Relaxed structures: Pnma BaI2(001) on Cmce Bi2TeO6(110)

1 cell of BaI2(001) on 1 of Bi2TeO6(110), with [010] along [001]; the film is strained by +1.7% and −2.5% in the plane and +0.3% along its normal. The learned potential PET-MAD placed the film on the substrate, for up to three pairs of terminations. DFT then relaxed up to 6 Å on each side of the interface, with the rest of the substrate held and the rest of the film rigid, and the same atoms of each slab alone.

The interface (8 Ba, 16 Bi, 16 I, 48 O and 8 Te atoms), relaxed in r2SCAN+rVV10:
96
Lattice="5.3732 0 0 0 8.6704 0 0 0 56" pbc="T T F"
O 2.069 2.258 7.272
Bi 0.202 5.498 8.268
O 2.377 4.639 8.615
O 1.411 7.132 8.748
O 4.197 7.064 8.841
Te 2.682 2.768 8.89
O 4.456 3.376 9.508
Bi 5.365 0.052 9.602
O 3.104 1.069 9.597
O 1.537 2.81 10.443
Bi 2.726 6.433 10.358
O 0.316 5.338 10.555
Te 5.364 3.627 11.316
O 1.328 8.023 11.307
O 4.079 8.047 11.327
O 4.959 1.91 11.9
Bi 2.761 0.972 12.126
O 3.84 4.432 12.235
O 1.137 3.815 12.844
Bi 0.07 7.273 13.022
O 2.293 6.258 13.315
O 1.343 0.172 13.884
O 4.03 0.208 13.872
Te 2.687 4.525 13.878
O 3.08 2.793 14.441
Bi 5.321 1.828 14.755
O 4.03 5.36 15.016
O 1.343 4.52 15.289
Bi 2.635 8.051 15.551
O 0.393 7.087 15.864
O 1.343 1.001 16.434
O 4.03 1.037 16.422
Te 0 5.354 16.428
O 4.98 3.622 16.991
Bi 2.739 2.657 17.305
O 4.03 6.189 17.566
O 1.343 5.349 17.839
Bi 0.052 0.21 18.101
O 2.293 7.916 18.414
O 1.343 1.83 18.983
O 4.03 1.866 18.971
Te 2.687 6.183 18.977
O 3.08 4.451 19.541
Bi 5.321 3.486 19.854
O 4.03 7.018 20.116
O 1.343 6.178 20.389
Bi 2.635 1.039 20.65
O 0.393 0.074 20.964
O 1.343 2.659 21.533
O 4.03 2.695 21.521
Te 0 7.012 21.527
O 4.98 5.28 22.09
Bi 2.766 4.292 22.392
O 3.8 7.702 22.515
O 1.164 7.107 23.127
Bi 0.068 1.897 23.229
O 2.315 0.962 23.502
O 1.359 3.506 24.072
O 4.018 3.528 24.106
Te 2.688 7.896 24.064
O 3.015 6.165 24.787
O 4.314 8.617 24.877
Bi 0.002 5.068 25.123
Bi 2.609 2.729 25.738
O 1.683 8.106 25.743
O 0.43 1.805 25.899
Te 5.31 0.095 26.512
O 1.468 4.38 26.655
O 4.064 4.376 26.797
O 5.043 6.939 26.896
Bi 2.802 6.081 27.128
O 3.957 0.786 27.549
I 1.467 0.426 29.108
Ba 4.396 2.814 29.131
I 4.214 6.197 30.077
I 1.618 3.592 31.363
Ba 1.529 7.012 32.098
I 4.229 0.773 32.581
I 4.286 5.051 34.258
Ba 1.604 2.697 34.814
I 1.6 7.9 35.339
I 4.29 1.728 36.83
Ba 4.286 6.929 37.35
I 1.602 4.575 37.907
I 1.606 0.237 39.625
Ba 4.288 2.59 40.184
I 4.293 6.059 40.701
I 1.602 3.561 42.194
Ba 1.605 7.029 42.717
I 4.29 0.713 43.272
I 4.278 5.048 44.923
Ba 1.588 2.767 45.71
I 1.589 8.015 45.997
I 4.278 1.782 47.845
Ba 4.275 6.931 47.792
I 1.591 4.956 48.703

The strained slab of Pnma BaI2(001) alone (8 Ba and 16 I atoms), relaxed in r2SCAN+rVV10:
24
Lattice="5.3732 0 0 0 8.6704 0 0 0 33.6" pbc="T T F"
I 1.672 0.611 6.866
I 4.359 6.088 7.723
Ba 4.359 2.588 7.77
I 1.674 3.656 9.581
Ba 1.67 7.081 9.842
I 4.362 0.688 10.649
I 4.376 5.022 12.292
Ba 1.693 2.668 12.848
I 1.689 7.871 13.373
I 4.38 1.698 14.864
Ba 4.376 6.899 15.384
I 1.692 4.545 15.942
I 1.696 0.207 17.659
Ba 4.378 2.56 18.218
I 4.382 6.029 18.735
I 1.692 3.531 20.228
Ba 1.695 6.999 20.751
I 4.38 0.683 21.306
I 4.368 5.018 22.957
Ba 1.677 2.737 23.744
I 1.678 7.985 24.031
Ba 4.365 6.901 25.826
I 4.368 1.752 25.879
I 1.68 4.927 26.737

The interface (8 Ba, 16 Bi, 16 I, 48 O and 8 Te atoms), relaxed in r2SCAN+rVV10:
96
Lattice="5.3732 0 0 0 8.6704 0 0 0 56" pbc="T T F"
O 3.793 2.498 7.139
O 2.167 4.553 7.987
Bi 0.046 5.441 7.951
O 1.271 7.09 8.384
O 4.05 7.051 8.491
Te 2.697 2.815 8.554
Bi 5.258 0.024 9.236
O 2.835 1.089 9.301
O 0.895 2.756 9.507
O 3.68 3.693 9.929
Bi 2.614 6.435 10.021
O 0.282 5.318 10.173
O 1.255 8.027 10.948
Te 5.331 3.627 11.006
O 3.987 8.032 10.985
O 4.993 1.924 11.686
Bi 2.712 0.974 11.81
O 1.556 3.71 12.128
O 4.268 4.586 12.296
Bi 0.028 7.266 12.686
O 2.293 6.258 12.98
O 1.343 0.172 13.549
O 4.03 0.208 13.537
Te 2.687 4.525 13.543
O 3.08 2.793 14.106
Bi 5.321 1.828 14.42
O 4.03 5.36 14.681
O 1.343 4.52 14.954
Bi 2.635 8.051 15.216
O 0.393 7.087 15.529
O 1.343 1.001 16.099
O 4.03 1.037 16.087
Te 0 5.354 16.093
O 4.98 3.622 16.656
Bi 2.739 2.657 16.97
O 4.03 6.189 17.231
O 1.343 5.349 17.504
Bi 0.052 0.21 17.765
O 2.293 7.916 18.079
O 1.343 1.83 18.648
O 4.03 1.866 18.636
Te 2.687 6.183 18.642
O 3.08 4.451 19.206
Bi 5.321 3.486 19.519
O 4.03 7.018 19.78
O 1.343 6.178 20.054
Bi 2.635 1.039 20.315
O 0.393 0.074 20.629
O 1.343 2.659 21.198
O 4.03 2.695 21.186
Te 0 7.012 21.192
O 4.98 5.28 21.755
Bi 2.706 4.278 22.046
O 1.548 6.961 22.449
O 4.201 7.822 22.543
Bi 0.029 1.895 22.908
O 2.297 0.948 23.011
O 1.296 3.512 23.733
Te 2.642 7.934 23.71
O 3.947 3.538 23.782
O 2.964 6.267 24.532
Bi 5.332 5.113 24.64
O 0.953 7.924 24.764
O 3.669 0.141 25.107
O 0.112 1.893 25.512
Bi 2.634 2.884 25.542
Te 0.043 0.155 26.159
O 1.386 4.535 26.198
O 4.008 4.53 26.321
Bi 2.729 6.115 26.801
O 4.846 7.28 27.022
O 1.508 0.352 27.265
I 4.071 2.038 28.854
Ba 1.367 0.005 29.734
I 1.471 5.09 29.811
I 4.079 7.605 31.605
Ba 4.124 4.193 31.983
I 1.418 1.931 32.698
I 1.4 6.235 34.337
Ba 4.091 8.589 34.894
I 4.087 3.386 35.419
I 1.404 0.888 36.91
Ba 1.4 4.358 37.429
I 4.09 6.712 37.987
I 4.093 2.38 39.704
Ba 1.402 0.026 40.264
I 1.406 5.228 40.781
I 4.089 7.726 42.273
Ba 4.093 4.258 42.796
I 1.404 1.903 43.351
I 1.392 6.239 45.002
Ba 4.075 8.52 45.789
I 4.076 3.272 46.076
I 1.392 0.834 47.924
Ba 1.389 4.356 47.871
I 4.078 6.33 48.783

The interface (8 Ba, 16 Bi, 16 I, 48 O and 8 Te atoms), relaxed in r2SCAN+rVV10:
96
Lattice="5.3732 0 0 0 8.6704 0 0 0 56" pbc="T T F"
Bi 2.914 0.173 6.901
O 1.571 2.094 7.158
O 2.406 4.865 7.601
O 3.819 1.694 8.229
O 4.244 7.696 8.162
O 1.657 7.855 8.214
Te 2.622 3.209 8.318
Bi 0.133 0.385 9.38
O 4.121 4.002 9.397
Bi 2.858 6.626 9.618
O 1.512 2.92 9.826
O 0.572 5.553 10.526
O 4.089 8.128 10.847
Te 0.01 3.819 10.918
O 1.45 8.027 10.941
O 4.94 2.044 11.341
Bi 2.771 0.984 11.939
O 4.006 4.577 12.059
O 1.297 3.638 12.411
Bi 0.18 7.133 12.506
O 2.293 6.258 12.953
O 1.343 0.172 13.522
O 4.03 0.208 13.51
Te 2.687 4.525 13.516
O 3.08 2.793 14.08
Bi 5.321 1.828 14.393
O 4.03 5.36 14.655
O 1.343 4.52 14.928
Bi 2.635 8.051 15.189
O 0.393 7.087 15.503
O 1.343 1.001 16.072
O 4.03 1.037 16.06
Te 0 5.354 16.066
O 4.98 3.622 16.629
Bi 2.739 2.657 16.943
O 4.03 6.189 17.204
O 1.343 5.349 17.477
Bi 0.052 0.21 17.739
O 2.293 7.916 18.052
O 1.343 1.83 18.621
O 4.03 1.866 18.61
Te 2.687 6.183 18.616
O 3.08 4.451 19.179
Bi 5.321 3.486 19.492
O 4.03 7.018 19.754
O 1.343 6.178 20.027
Bi 2.635 1.039 20.288
O 0.393 0.074 20.602
O 1.343 2.659 21.171
O 4.03 2.695 21.159
Te 0 7.012 21.165
O 4.98 5.28 21.728
Bi 2.818 4.368 22.134
O 3.951 7.875 22.23
O 1.23 7.029 22.693
Bi 0.099 1.89 22.778
O 2.266 0.834 23.301
O 4.091 3.516 23.741
Te 2.708 7.742 23.723
O 1.418 3.412 23.76
O 3.197 6.007 24.123
O 4.148 8.631 24.806
Bi 0.09 5.033 24.977
Bi 2.789 2.576 25.277
O 1.573 7.659 25.383
O 0.642 1.45 25.934
Te 5.347 8.363 26.23
O 4.317 3.856 26.438
O 1.577 4.023 26.374
O 4.907 6.645 26.715
Bi 0.309 2.929 27.696
O 4.644 0.4 27.81
I 0.833 5.51 29.566
Ba 3.571 7.673 29.692
I 3.301 2.553 30.117
I 0.788 0.055 31.767
Ba 0.685 3.444 32.395
I 3.443 5.831 32.945
I 3.472 1.48 34.593
Ba 0.789 7.797 35.149
I 0.785 4.33 35.674
I 3.476 6.827 37.165
Ba 3.472 3.358 37.685
I 0.788 1.004 38.242
I 0.791 5.336 39.959
Ba 3.474 7.69 40.519
I 3.478 2.488 41.036
I 0.787 8.661 42.529
Ba 0.791 3.458 43.052
I 3.476 5.813 43.606
I 3.464 1.477 45.258
Ba 0.773 7.867 46.045
I 0.774 4.444 46.332
Ba 3.461 3.36 48.126
I 3.464 6.881 48.179
I 0.776 1.385 49.038
